Relaxed surfaces of HgCd3In2S4As2 (P1)

Miller indices refer to the conventional cell with roughly a = 7.3 Å, b = 7.3 Å, c = 6.9 Å, alpha = 89.9°, beta = 90.0°, gamma = 60.0°. A slab's termination, or an adsorbate's site, needn't be the most stable one. Unless it was free, the lattice is the bulk crystal's, which may come from another functional.

A (110) slab (4 As, 6 Cd, 2 Hg, 4 In and 8 S atoms), relaxed in r2SCAN with the first 8 atoms held:
24
Lattice="6.9151 0 0 0.0088 7.299 0 0 0 25.0195" pbc="T T F"
S 4.27 1.132 11.396
S 0.822 5.993 11.424
Cd 3.407 5.989 11.432
Cd 6.844 1.106 11.505
Cd 3.407 2.335 13.515
S 4.275 4.773 13.535
S 0.823 2.341 13.571
Hg 0.007 4.887 13.69
S 4.221 1.175 7.147
S 0.734 5.967 7.166
Cd 3.141 6.291 7.664
Hg 6.638 0.931 7.813
In 3.529 2.337 9.239
In 0.037 4.824 9.267
As 4.362 4.779 9.337
As 0.939 2.398 9.467
As 4.375 1.114 15.606
In 0.05 1.159 15.681
In 3.559 5.965 15.657
As 0.954 6.022 15.77
Cd 3.162 2.623 17.28
Cd 6.608 4.432 17.344
S 0.769 2.249 17.826
S 4.211 4.827 17.798

A (100) slab (4 As, 6 Cd, 2 Hg, 4 In and 8 S atoms), relaxed in r2SCAN with the first 8 atoms held:
24
Lattice="6.9151 0 0 0.0143 7.293 0 0 0 24.9978" pbc="T T F"
S 4.28 4.084 11.427
Hg 0.013 4.275 11.405
In 3.552 6.505 11.398
As 0.95 6.635 11.478
S 4.275 0.416 13.52
Cd 3.412 2.853 13.532
Cd 6.849 0.498 13.596
S 0.828 2.904 13.555
S 4.213 3.939 7.072
S 0.796 6.541 7.187
Cd 6.521 4.425 7.722
Cd 3.208 6.109 7.668
In 0.047 0.427 9.275
As 4.361 0.455 9.281
S 0.832 2.846 9.284
Cd 3.44 2.895 9.251
As 4.409 4.096 15.593
Cd 3.375 6.483 15.635
In 0.107 4.095 15.716
S 0.798 6.542 15.672
In 3.228 2.53 17.237
Hg 6.585 1.017 17.424
S 4.198 0.341 17.766
As 0.878 3.142 18.047

A (010) slab (4 As, 6 Cd, 2 Hg, 4 In and 8 S atoms), relaxed in r2SCAN with the first 8 atoms held:
24
Lattice="6.9151 0 0 -0.0055 7.3113 0 0 0 24.9344" pbc="T T F"
In 0.035 0.683 11.423
As 4.358 0.714 11.43
S 0.823 3.09 11.422
Cd 3.407 3.135 11.389
S 4.275 4.341 13.508
S 0.822 6.778 13.504
Cd 3.407 6.77 13.504
Hg 0.007 4.264 13.684
S 0.718 3.238 7.049
S 4.268 0.68 7.187
Cd 3.046 2.782 7.678
Hg 6.751 1.019 7.773
Cd 6.858 4.251 9.233
S 4.257 4.378 9.269
In 3.525 6.833 9.269
As 0.916 6.676 9.364
Cd 6.861 0.632 15.624
S 4.279 0.717 15.604
As 0.969 3.032 15.702
In 3.588 3.193 15.684
In 6.674 4.67 17.278
Cd 3.218 6.399 17.257
S 0.799 6.832 17.758
As 4.282 4.177 18.006

A (210) slab (6 As, 9 Cd, 3 Hg, 6 In and 12 S atoms), relaxed in r2SCAN with the first 12 atoms held:
36
Lattice="6.9151 0 0 0.0231 12.6282 0 0 0 23.0445" pbc="T T F"
As 4.358 0.923 10.846
S 4.284 5.093 10.849
In 0.035 0.916 10.877
S 4.289 9.315 10.876
Cd 6.858 5.125 10.956
Hg 0.022 9.491 10.953
S 0.827 2.996 12.095
Cd 3.412 2.996 12.103
S 0.837 7.228 12.126
Cd 3.421 7.195 12.08
In 3.561 11.425 12.065
As 0.959 11.497 12.199
As 4.214 7.192 6.873
S 4.164 11.388 7.108
S 4.121 2.947 7.176
In 6.579 7.235 7.747
Hg 6.456 3.258 7.789
Cd 6.464 11.443 7.857
In 3.604 5.121 8.332
Cd 3.516 9.264 8.333
Cd 3.405 0.794 8.396
S 0.779 0.914 8.449
S 0.845 9.332 8.411
As 0.983 5.169 8.541
As 4.401 7.217 14.517
S 4.261 11.446 14.54
S 4.263 3.015 14.561
In 0.109 7.185 14.584
Cd 6.89 11.45 14.64
Hg 0.187 3.108 14.791
Cd 2.965 0.94 15.13
Cd 3.073 9.296 15.204
In 3.131 5.124 15.262
S 0.703 9.3 15.804
S 0.677 0.864 15.921
As 0.753 5.191 16.165
